Relaxed structures from a DFT study of Cu on In's site in In2O3 (Ia-3)

They can include metastable forms and reference structures, such as a clean host or a free molecule. Learned potentials proposed many of the starting structures, and made any amorphous part.

A periodic cell (CuIn63O96, charge -1, net moment 1 μB), relaxed in HSEsol:
160
Lattice="-10.0584 0 10.0584 -10.0584 0 -10.0584 0 -10.0584 -10.0584" pbc="T T T"
O -8.903 -8.952 -16.638
O -11.629 -8.869 -16.19
In -10.057 -7.545 -15.427
In -7.499 -9.706 -15.129
O -13.534 -8.872 -13.98
O -8.95 -8.505 -13.9
O -11.17 -6.581 -13.9
O -6.212 -8.957 -13.493
In -9.708 -10.052 -12.585
In -4.683 -10.055 -12.571
In -12.575 -7.549 -12.564
In -7.546 -7.548 -12.57
In -10.402 -5.029 -12.572
O -11.249 -8.962 -11.606
O -8.881 -6.14 -11.607
O -8.51 -8.875 -11.155
O -13.987 -8.514 -11.235
O -3.913 -8.502 -11.237
O -6.137 -6.59 -11.233
O -11.615 -6.219 -11.161
O -11.17 -3.477 -11.245
In -10.066 -7.552 -10.394
In -2.514 -9.714 -10.057
In -7.55 -5.367 -10.058
In -12.58 -4.7 -10.054
In -12.599 -9.725 -10.036
In -15.106 -7.605 -9.671
In -5.03 -7.541 -9.713
In -10.057 -2.514 -9.718
O -6.584 -8.874 -8.952
O -13.539 -6.237 -8.951
O -3.477 -6.218 -8.952
O -8.523 -3.854 -8.955
O -11.629 -1.189 -8.955
O -16.581 -8.945 -8.856
O -11.171 -8.51 -8.865
O -1.114 -8.502 -8.871
O -8.956 -6.592 -8.868
O -13.991 -3.487 -8.872
O -13.918 -9 -8.464
O -3.847 -8.953 -8.501
O -16.275 -6.141 -8.503
O -6.216 -6.13 -8.501
O -11.255 -3.927 -8.505
O -8.904 -1.106 -8.507
In -7.519 -2.478 -7.561
In -17.578 -7.58 -7.525
In -12.597 -7.571 -7.53
In -7.543 -7.54 -7.543
In -2.52 -7.54 -7.54
In -14.748 -5.045 -7.542
In -9.715 -5.023 -7.542
In -4.689 -5.013 -7.545
In -12.579 -2.518 -7.547
In -10.409 0 -7.543
O -8.867 -8.954 -6.58
O -11.239 -6.139 -6.584
O -1.196 -6.131 -6.582
O -16.275 -3.928 -6.586
O -6.216 -3.917 -6.584
O -13.906 -1.106 -6.586
O -6.131 -8.502 -6.216
O -13.968 -6.571 -6.204
O -3.933 -6.571 -6.214
O -8.94 -3.463 -6.223
O -11.172 -1.557 -6.216
O -6.521 -1.112 -6.232
O -11.598 -8.869 -6.124
O -16.253 -8.399 -6.131
O -18.581 -6.204 -6.132
O -8.499 -6.211 -6.129
O -13.535 -3.841 -6.134
O -3.48 -3.822 -6.136
In -10.053 -7.54 -5.367
In -15.088 -2.517 -5.373
In -5.047 -2.454 -5.416
In -7.542 -9.715 -5.026
In -12.566 -5.369 -5.031
In -2.521 -5.358 -5.033
In -17.609 -4.691 -5.028
In -7.53 -4.675 -5.037
In -12.573 -0.344 -5.03
In -15.095 -7.534 -4.676
In -5.029 -7.538 -4.686
In -10.044 -2.507 -4.697
O -13.527 -8.862 -3.916
O -16.652 -6.196 -3.895
O -6.583 -6.208 -3.918
O -11.601 -3.841 -3.929
O -1.557 -3.84 -3.925
O -16.195 -3.469 -3.854
O -6.121 -3.458 -3.856
O -3.929 -1.545 -3.851
O -8.48 -1.179 -3.948
O -8.949 -8.502 -3.832
O -11.155 -6.578 -3.838
O -13.972 -1.557 -3.85
O -6.21 -8.947 -3.484
O -13.897 -6.129 -3.47
O -3.842 -6.134 -3.473
O -18.939 -3.919 -3.479
O -8.865 -3.921 -3.479
O -11.232 -1.105 -3.48
In -7.532 -7.55 -2.5
In -12.565 -7.542 -2.512
In -15.433 -5.029 -2.514
In -10.388 -5.029 -2.514
In -5.372 -5.029 -2.514
In -17.604 -2.51 -2.517
In -12.565 -2.516 -2.516
In -7.532 -2.508 -2.528
In -2.517 -2.509 -2.522
In -14.741 -0.003 -2.516
O -13.897 -3.929 -1.558
O -3.841 -3.924 -1.555
O -16.271 -1.102 -1.594
O -11.232 -8.953 -1.548
O -8.864 -6.137 -1.549
O -6.21 -1.111 -1.545
O -6.121 -6.6 -1.172
O -11.155 -3.48 -1.19
O -19.008 -1.553 -1.186
O -8.949 -1.556 -1.197
O -8.48 -8.88 -1.08
O -11.601 -6.217 -1.1
O -16.651 -3.863 -1.134
O -6.583 -3.85 -1.111
O -13.526 -1.196 -1.111
O -3.476 -1.186 -1.106
In -15.095 -2.524 -0.352
In -10.044 -7.551 -0.332
In -5.029 -2.52 -0.342
In -7.53 -5.383 0.009
In -12.566 -4.69 0.003
In -17.558 -0.352 0.042
In -7.542 -0.344 -0.003
In -10.053 -2.518 0.339
O -8.499 -3.847 1.101
O -16.254 -1.66 1.102
O -11.599 -1.189 1.095
O -8.941 -6.596 1.195
O -13.968 -3.487 1.177
O -6.132 -1.556 1.188
O -11.239 -3.92 1.556
O -8.867 -1.104 1.552
In -9.715 -5.036 2.514
In -12.597 -2.488 2.502
In -7.543 -2.518 2.515
Cu -15.299 0 2.517
In -10.399 0 2.515
In -5.373 0 2.515
O -13.917 -1.059 3.437
O -8.955 -3.466 3.84
O -11.17 -1.549 3.836
O -6.584 -1.184 3.924
In -12.598 -0.333 5.008
In -10.066 -2.506 5.366
O -8.51 -1.183 6.127
O -11.249 -1.096 6.578
In -9.708 -0.006 7.556

A periodic cell (CuIn127O192, charge +1, net moment 3 μB), relaxed in r2SCAN:
320
Lattice="10.1569 10.1569 -10.1569 -10.1569 10.1569 10.1569 10.1569 -10.1569 10.1569" pbc="T T T"
In 7.62 7.622 -7.619
In 9.771 10.196 -7.643
O 11.265 6.655 -6.277
O 9.039 8.622 -6.279
O 8.495 11.402 -6.285
O 6.653 6.277 -6.197
In 12.696 5.424 -5.077
In 7.605 9.835 -5.103
In 5.103 12.684 -4.756
In 10.152 7.629 -4.74
O 8.588 6.281 -3.966
O 6.659 11.352 -3.955
O 3.962 6.648 -3.882
O 6.194 8.594 -3.891
O 6.275 3.962 -3.508
O 11.352 6.198 -3.513
O 8.953 9.056 -3.524
O 3.891 11.273 -3.516
In 4.739 15.23 -2.55
In 2.53 2.539 -2.532
In 7.619 2.539 -2.539
In 12.706 2.539 -2.529
In 17.773 2.537 -2.535
In 4.734 5.078 -2.538
In 9.816 5.082 -2.539
In 14.894 5.077 -2.536
In 2.539 7.618 -2.539
In 7.617 7.625 -2.547
In 5.423 10.156 -2.539
In 2.547 12.697 -2.546
O 11.36 3.964 -1.569
O 6.275 6.199 -1.573
O 3.881 9.041 -1.569
O 8.959 11.276 -1.57
O 6.195 1.569 -1.196
O 16.346 1.579 -1.173
O 3.96 3.507 -1.195
O 14.137 3.508 -1.18
O 9.04 6.654 -1.201
O 11.271 8.588 -1.198
O 6.195 11.731 -1.199
O 3.967 13.667 -1.203
O 1.556 1.204 -1.102
O 11.734 1.198 -1.109
O 8.589 3.884 -1.118
O 3.507 6.275 -1.116
O 13.666 6.276 -1.117
O 6.65 8.962 -1.119
O 1.575 11.355 -1.121
O 3.51 16.431 -1.121
In 10.159 2.541 -0.345
In 5.079 7.618 -0.345
In 7.619 0.342 -0.002
In 17.749 0.384 0.04
In 2.539 4.734 -0.001
In 12.707 4.733 0.002
In 7.617 5.425 -0.003
In 2.538 9.813 0
In 7.618 10.502 0
In 2.539 14.894 -0.003
In 5.077 2.538 0.346
In 0 7.619 0.345
In 10.159 7.617 0.345
In 5.078 12.697 0.343
In -0.003 17.786 0.346
In 15.276 2.565 0.385
O 3.506 1.198 1.12
O 13.7 1.2 1.118
O 6.647 3.883 1.116
O 1.562 6.266 1.117
O 11.732 6.271 1.117
O 8.587 8.961 1.119
O 3.507 11.354 1.117
O 1.569 16.438 1.115
O 9.042 1.572 1.196
O -1.206 1.661 1.247
O 1.121 3.498 1.194
O 11.286 3.506 1.196
O 6.194 6.65 1.197
O 3.958 8.583 1.198
O -1.115 11.727 1.196
O 1.116 13.668 1.195
O 1.179 -1.098 1.569
O 11.36 -1.111 1.568
O 6.275 1.114 1.57
O 3.878 3.961 1.573
O 14.062 3.967 1.577
O -1.195 6.202 1.58
O 8.961 6.195 1.569
O 1.195 9.039 1.571
O 6.274 11.272 1.568
O 3.881 14.12 1.566
O -1.197 16.364 1.572
O 16.481 1.204 1.658
In 2.528 -2.529 2.54
In 7.617 -2.539 2.538
In 12.703 -2.531 2.539
In 4.732 0 2.54
In 9.814 0.001 2.539
Cu -2.54 2.539 2.539
In 2.534 2.538 2.542
In 7.617 2.539 2.539
In 12.701 2.54 2.537
In 0.32 5.054 2.527
In 5.421 5.078 2.54
In 10.503 5.078 2.539
In -2.542 7.614 2.54
In 2.531 7.609 2.539
In 7.617 7.617 2.541
In -0.346 10.157 2.54
In 4.731 10.154 2.539
In 9.815 10.154 2.541
In -2.54 12.696 2.539
In 2.539 12.698 2.539
In 0.344 15.238 2.537
In 14.914 0.024 2.552
O -1.246 3.874 3.42
O 6.273 -1.116 3.51
O 16.429 -1.123 3.499
O 1.172 1.111 3.501
O 11.356 1.117 3.505
O 8.959 3.964 3.509
O 3.875 6.19 3.511
O 14.055 6.176 3.51
O 6.273 9.04 3.512
O 1.196 11.275 3.511
O -1.196 14.12 3.507
O 3.876 16.356 3.507
O 16.44 3.418 3.832
O 11.276 -3.504 3.881
O 9.04 -1.571 3.881
O 3.949 1.573 3.882
O 14.113 1.58 3.884
O 6.193 3.506 3.883
O 1.1 6.635 3.875
O 11.279 6.649 3.882
O -1.119 8.586 3.881
O 9.04 8.585 3.885
O 3.962 11.726 3.884
O 6.192 13.665 3.881
O 6.648 -3.882 3.959
O 3.503 -1.193 3.962
O 13.672 -1.187 3.961
O 8.587 1.196 3.963
O 1.534 3.878 3.96
O 11.728 3.881 3.958
O -3.499 6.252 3.966
O 6.646 6.275 3.962
O 3.502 8.956 3.961
O -1.572 11.354 3.963
O 8.583 11.352 3.963
O 1.572 14.042 3.961
In 5.076 -2.539 4.733
In 15.235 -2.54 4.733
In -0.042 2.513 4.693
In 10.157 2.54 4.732
In 5.074 7.617 4.736
In 0.002 12.698 4.736
In -2.515 4.695 5.039
In 12.697 -4.734 5.078
In 7.617 -0.347 5.081
In 2.527 0.346 5.076
In 12.696 0.345 5.079
In 7.616 4.737 5.081
In 2.527 5.417 5.073
In 12.7 5.419 5.077
In -2.54 9.811 5.078
In 7.615 9.813 5.081
In 2.54 10.501 5.081
In -2.539 14.892 5.078
In 10.156 -2.54 5.424
In 5.075 2.537 5.423
In -0.003 7.614 5.42
In 10.158 7.618 5.425
In -5.082 12.696 5.426
In 5.078 12.696 5.425
O 8.584 -3.883 6.197
O 1.569 -1.197 6.196
O 11.727 -1.196 6.195
O 6.645 1.195 6.196
O 3.501 3.881 6.188
O 13.679 3.875 6.181
O -1.571 6.258 6.178
O 8.584 6.28 6.2
O 1.57 8.959 6.194
O -3.509 11.352 6.196
O 6.651 11.353 6.208
O 3.507 14.038 6.202
O 3.964 -3.509 6.276
O 6.194 -1.575 6.279
O 1.097 1.57 6.258
O 11.275 1.572 6.274
O -1.112 3.5 6.252
O 9.039 3.509 6.275
O -6.195 6.647 6.276
O 3.958 6.645 6.274
O -3.963 8.582 6.272
O 6.192 8.588 6.282
O 1.12 11.729 6.281
O -1.116 13.668 6.275
O 6.276 -6.197 6.649
O 11.353 -3.963 6.648
O 3.875 1.115 6.647
O -3.878 3.961 6.612
O 6.271 3.962 6.649
O 1.197 6.195 6.646
O 11.354 6.193 6.647
O -1.197 9.035 6.648
O 8.959 -1.12 6.652
O 8.958 9.049 6.654
O -6.279 11.274 6.653
O 3.885 11.273 6.653
In 9.811 -5.077 7.618
In 2.539 -2.539 7.618
In 7.617 -2.546 7.626
In 0.341 0.002 7.614
In 5.418 -0.003 7.618
In 10.501 0.001 7.617
In -2.539 2.541 7.613
In 2.528 2.54 7.607
In 7.616 2.539 7.618
In -0.346 5.076 7.606
In 4.732 5.08 7.617
In 9.812 5.081 7.618
In -7.618 7.618 7.618
In -2.541 7.607 7.608
In 2.539 7.618 7.618
In 7.618 7.628 7.628
In -4.735 10.155 7.617
In 0.345 10.156 7.618
In 5.423 10.16 7.629
O 11.343 -6.195 8.595
O 6.281 -3.977 8.602
O 3.882 -1.12 8.591
O 8.959 1.117 8.587
O 1.193 3.963 8.583
O 11.357 3.962 8.582
O -3.881 6.187 8.582
O 6.275 6.201 8.588
O -6.277 9.043 8.589
O 3.88 9.04 8.589
O -1.194 11.274 8.586
O 8.955 11.274 8.623
O 8.575 -6.273 9.034
O 9.04 -3.516 8.97
O 11.272 -1.57 8.96
O 6.647 -1.202 9.045
O 1.57 1.197 9.034
O 6.193 1.568 8.96
O 3.958 3.506 8.955
O -1.574 3.883 9.027
O 8.586 3.884 9.04
O 3.508 6.276 9.041
O -1.114 6.648 8.954
O 9.041 6.653 8.964
O 1.119 8.59 8.961
O 11.272 8.588 8.959
O -3.506 8.955 9.036
O 6.648 8.978 9.057
In 10.132 -7.605 9.834
In 5.083 -2.55 9.818
In -0.001 2.539 9.81
In 10.159 2.539 9.809
In -5.081 7.617 9.81
In 5.08 7.621 9.815
In 7.629 -4.757 10.182
In 2.539 -0.346 10.156
In 7.616 0.343 10.157
In 2.538 4.734 10.155
In -2.538 5.423 10.154
In 7.617 5.425 10.157
In -7.622 9.817 10.159
In 2.55 9.819 10.162
In 5.075 2.538 10.5
In 0.003 7.618 10.499
O 8.581 -1.199 11.275
O 3.506 1.194 11.274
O -3.506 3.883 11.273
O 6.649 3.882 11.272
O 1.575 6.279 11.275
O -1.568 8.96 11.273
O 8.577 8.983 11.269
O 6.739 -6.324 11.364
O 6.195 -3.543 11.358
O 3.97 -1.576 11.355
O -1.115 1.571 11.354
O 1.115 3.51 11.352
O 6.196 6.65 11.355
O -3.962 6.651 11.35
O -6.201 8.587 11.354
O 3.977 8.601 11.361
O 1.202 -1.12 11.729
O 6.274 1.115 11.728
O 3.881 3.961 11.725
O -1.195 6.195 11.723
In 5.463 -5.118 12.721
In 2.55 -2.549 12.696
In 4.734 -0.003 12.698
In -2.54 2.539 12.696
In 2.539 2.538 12.696
In -4.737 5.081 12.695
In 0.346 5.081 12.696
In 5.423 5.078 12.696
O 6.274 -1.129 13.664
O 1.196 1.116 13.669
O -1.196 3.963 13.667
O 3.883 6.197 13.664
O 3.962 1.567 14.041
O 6.193 3.509 14.04
O 3.509 -1.203 14.12
O 1.571 3.882 14.118
In 5.08 -2.551 14.889
In -0.001 2.538 14.892
In 2.538 0.341 15.239
In -2.541 4.734 15.236
O 1.567 -1.196 16.356
O 1.111 1.569 16.438
O -1.118 3.504 16.435
O 3.503 3.881 16.357
In 0.338 0.005 17.786

A periodic cell (CuIn127O192, net moment 2 μB), relaxed in r2SCAN:
320
Lattice="10.1569 10.1569 -10.1569 -10.1569 10.1569 10.1569 10.1569 -10.1569 10.1569" pbc="T T T"
In 7.62 7.623 -7.618
In 9.77 10.199 -7.643
O 11.265 6.654 -6.276
O 9.039 8.621 -6.28
O 8.496 11.402 -6.283
O 6.653 6.277 -6.196
In 12.695 5.426 -5.077
In 7.606 9.836 -5.104
In 5.103 12.685 -4.757
In 10.151 7.63 -4.74
O 8.588 6.281 -3.967
O 6.657 11.351 -3.955
O 3.962 6.649 -3.882
O 6.194 8.594 -3.891
O 6.275 3.962 -3.507
O 11.352 6.199 -3.511
O 8.953 9.056 -3.522
O 3.89 11.274 -3.516
In 4.739 15.23 -2.551
In 2.53 2.539 -2.532
In 7.618 2.54 -2.539
In 12.706 2.539 -2.528
In 17.773 2.537 -2.534
In 4.733 5.078 -2.539
In 9.815 5.082 -2.54
In 14.893 5.076 -2.535
In 2.539 7.618 -2.539
In 7.617 7.625 -2.548
In 5.424 10.157 -2.539
In 2.547 12.697 -2.547
O 11.359 3.964 -1.569
O 6.276 6.199 -1.575
O 3.881 9.041 -1.57
O 8.959 11.276 -1.571
O 6.196 1.57 -1.196
O 16.345 1.579 -1.174
O 3.96 3.507 -1.195
O 14.136 3.509 -1.179
O 9.04 6.654 -1.2
O 11.271 8.588 -1.198
O 6.195 11.732 -1.198
O 3.966 13.667 -1.202
O 1.556 1.204 -1.101
O 11.732 1.198 -1.109
O 8.589 3.884 -1.117
O 3.507 6.275 -1.116
O 13.665 6.276 -1.116
O 6.65 8.962 -1.118
O 1.574 11.355 -1.12
O 3.51 16.431 -1.12
In 10.159 2.541 -0.345
In 5.078 7.618 -0.345
In 7.618 0.343 -0.002
In 17.748 0.387 0.042
In 2.539 4.733 0
In 12.708 4.732 0.003
In 7.617 5.426 -0.003
In 2.538 9.812 0
In 7.618 10.503 0
In 2.539 14.894 -0.004
In 5.078 2.539 0.346
In 0 7.618 0.346
In 10.158 7.618 0.345
In 5.078 12.697 0.344
In -0.003 17.787 0.347
In 15.276 2.565 0.387
O 3.507 1.198 1.119
O 13.699 1.201 1.118
O 6.648 3.883 1.115
O 1.562 6.266 1.116
O 11.731 6.272 1.116
O 8.587 8.961 1.118
O 3.507 11.354 1.117
O 1.568 16.438 1.114
O 9.041 1.573 1.196
O -1.205 1.66 1.245
O 1.123 3.499 1.194
O 11.285 3.506 1.196
O 6.194 6.65 1.197
O 3.958 8.583 1.198
O -1.116 11.728 1.196
O 1.116 13.669 1.195
O 1.179 -1.098 1.57
O 11.359 -1.112 1.569
O 6.275 1.115 1.571
O 3.88 3.961 1.575
O 14.061 3.968 1.579
O -1.194 6.202 1.579
O 8.961 6.195 1.569
O 1.195 9.039 1.572
O 6.274 11.272 1.57
O 3.881 14.12 1.568
O -1.197 16.364 1.573
O 16.48 1.205 1.66
In 2.527 -2.529 2.54
In 7.617 -2.539 2.538
In 12.703 -2.53 2.539
In 4.731 0 2.539
In 9.813 0.001 2.538
Cu -2.54 2.539 2.539
In 2.534 2.539 2.542
In 7.617 2.539 2.539
In 12.701 2.54 2.537
In 0.32 5.053 2.528
In 5.422 5.078 2.54
In 10.503 5.079 2.539
In 2.531 7.609 2.539
In 7.617 7.618 2.541
In -0.347 10.157 2.54
In 4.73 10.154 2.539
In 9.814 10.155 2.54
In -2.54 12.696 2.539
In 2.539 12.698 2.539
In 0.344 15.239 2.537
In 14.914 0.026 2.551
O -1.245 3.874 3.418
O 6.273 -1.116 3.509
O 16.429 -1.123 3.499
O 1.174 1.111 3.499
O 11.355 1.118 3.504
O 8.959 3.964 3.507
O 3.875 6.19 3.51
O 14.055 6.177 3.509
O 6.272 9.04 3.511
O 1.196 11.275 3.509
O -1.196 14.12 3.506
O 3.876 16.356 3.506
O 16.439 3.419 3.834
O 11.276 -3.504 3.881
O 9.04 -1.571 3.882
O 3.95 1.573 3.882
O 14.111 1.58 3.885
O 6.193 3.506 3.883
O 1.1 6.635 3.875
O 11.278 6.649 3.882
O -1.12 8.586 3.881
O 9.04 8.585 3.885
O 3.962 11.726 3.884
O 6.192 13.664 3.881
O 6.648 -3.882 3.961
O 3.503 -1.193 3.963
O 13.672 -1.187 3.962
O 8.586 1.196 3.963
O 1.536 3.877 3.961
O 11.727 3.881 3.959
O -3.5 6.253 3.968
O 6.646 6.275 3.963
O 3.502 8.957 3.962
O -1.572 11.354 3.964
O 8.584 11.353 3.963
O 1.571 14.042 3.962
In 5.076 -2.539 4.734
In 15.235 -2.539 4.733
In -0.042 2.514 4.692
In 10.156 2.54 4.732
In 5.074 7.617 4.737
In 0.002 12.697 4.736
In -2.514 4.692 5.037
In 12.696 -4.733 5.078
In 7.617 -0.347 5.082
In 2.527 0.347 5.076
In 12.696 0.346 5.079
In 7.616 4.736 5.081
In 2.527 5.417 5.073
In 12.7 5.42 5.076
In -2.54 9.81 5.079
In 7.615 9.812 5.082
In 2.539 10.502 5.081
In -2.539 14.892 5.078
In 10.156 -2.54 5.424
In 5.075 2.538 5.424
In -0.003 7.614 5.42
In 10.158 7.619 5.426
In -5.082 12.696 5.426
In 5.078 12.696 5.425
O 8.585 -3.883 6.196
O 1.569 -1.197 6.195
O 11.727 -1.196 6.194
O 6.645 1.195 6.195
O 3.502 3.881 6.187
O 13.678 3.875 6.18
O -1.57 6.258 6.177
O 8.584 6.28 6.199
O 1.569 8.959 6.193
O -3.51 11.352 6.195
O 6.651 11.353 6.207
O 3.507 14.039 6.2
O 3.964 -3.509 6.277
O 6.195 -1.575 6.279
O 1.098 1.57 6.258
O 11.274 1.572 6.274
O -1.111 3.499 6.253
O 9.039 3.509 6.275
O -6.195 6.648 6.276
O 3.958 6.646 6.274
O -3.963 8.582 6.272
O 6.192 8.588 6.281
O 1.12 11.729 6.28
O -1.116 13.668 6.275
O 6.275 -6.197 6.649
O 11.353 -3.963 6.649
O 3.875 1.114 6.647
O -3.878 3.961 6.615
O 1.197 6.195 6.648
O 11.354 6.193 6.648
O -1.197 9.035 6.649
O 8.959 -1.12 6.653
O 6.272 3.962 6.65
O 8.959 9.048 6.654
O -6.279 11.274 6.654
O 3.885 11.273 6.653
In 9.81 -5.078 7.618
In 2.539 -2.539 7.618
In 7.617 -2.546 7.626
In 0.341 0.002 7.614
In 5.419 -0.003 7.618
In 10.502 0.001 7.617
In -2.539 2.542 7.613
In 2.528 2.54 7.606
In 7.616 2.539 7.618
In -0.347 5.076 7.606
In 4.731 5.08 7.617
In 9.811 5.081 7.618
In -7.618 7.618 7.618
In -2.54 7.607 7.608
In 2.539 7.618 7.618
In 7.618 7.629 7.628
In -4.734 10.155 7.617
In 0.346 10.156 7.618
In 5.424 10.16 7.63
O 11.344 -6.195 8.594
O 6.281 -3.977 8.6
O 3.882 -1.12 8.59
O 8.959 1.117 8.586
O 1.192 3.963 8.582
O 11.357 3.962 8.582
O -3.881 6.187 8.581
O 6.275 6.201 8.586
O -6.277 9.043 8.588
O 3.88 9.041 8.588
O -1.194 11.274 8.585
O 8.955 11.275 8.621
O 8.577 -6.272 9.034
O 9.04 -3.515 8.97
O 11.272 -1.57 8.96
O 6.647 -1.202 9.045
O 1.57 1.197 9.035
O 6.193 1.568 8.96
O 3.958 3.506 8.955
O -1.573 3.882 9.029
O 8.587 3.884 9.041
O 3.509 6.277 9.043
O -1.115 6.648 8.954
O 9.04 6.653 8.964
O 1.12 8.59 8.961
O 11.273 8.588 8.959
O -3.507 8.955 9.037
O 6.648 8.978 9.058
In 10.131 -7.606 9.836
In 5.083 -2.551 9.818
In 0 2.54 9.81
In 10.159 2.539 9.809
In -5.081 7.617 9.81
In 5.08 7.622 9.815
In 7.629 -4.757 10.182
In 2.539 -0.347 10.155
In 7.616 0.344 10.157
In 2.538 4.734 10.155
In -2.538 5.424 10.154
In 7.617 5.425 10.157
In -7.622 9.816 10.159
In 2.55 9.818 10.162
In 5.075 2.539 10.5
In 0.003 7.618 10.498
O 8.582 -1.198 11.274
O 3.506 1.194 11.274
O -3.506 3.883 11.272
O 6.649 3.881 11.271
O 1.575 6.279 11.274
O -1.568 8.96 11.272
O 8.577 8.983 11.268
O 6.738 -6.323 11.362
O 6.195 -3.542 11.358
O 3.969 -1.575 11.355
O -1.115 1.571 11.354
O 1.116 3.509 11.352
O 6.197 6.649 11.355
O -3.962 6.651 11.351
O -6.201 8.586 11.354
O 3.977 8.601 11.36
O 1.201 -1.12 11.729
O 6.274 1.116 11.73
O 3.882 3.961 11.727
O -1.195 6.195 11.724
In 5.465 -5.12 12.722
In 2.55 -2.549 12.696
In 7.615 -2.544 12.697
In 4.733 -0.003 12.698
In -2.54 2.539 12.696
In 2.538 2.538 12.696
In -4.736 5.081 12.695
In 0.347 5.082 12.696
In 5.424 5.079 12.696
O 6.274 -1.128 13.663
O 1.196 1.115 13.668
O -1.196 3.964 13.665
O 3.883 6.196 13.664
O 3.961 1.567 14.041
O 6.193 3.508 14.04
O 3.509 -1.203 14.121
O 1.571 3.882 14.119
In 5.081 -2.551 14.889
In -0.001 2.539 14.892
In 2.538 0.341 15.239
In -2.54 4.732 15.236
O 1.567 -1.196 16.356
O 1.111 1.569 16.438
O -1.118 3.504 16.434
O 3.503 3.881 16.355
In 0.338 0.005 17.787
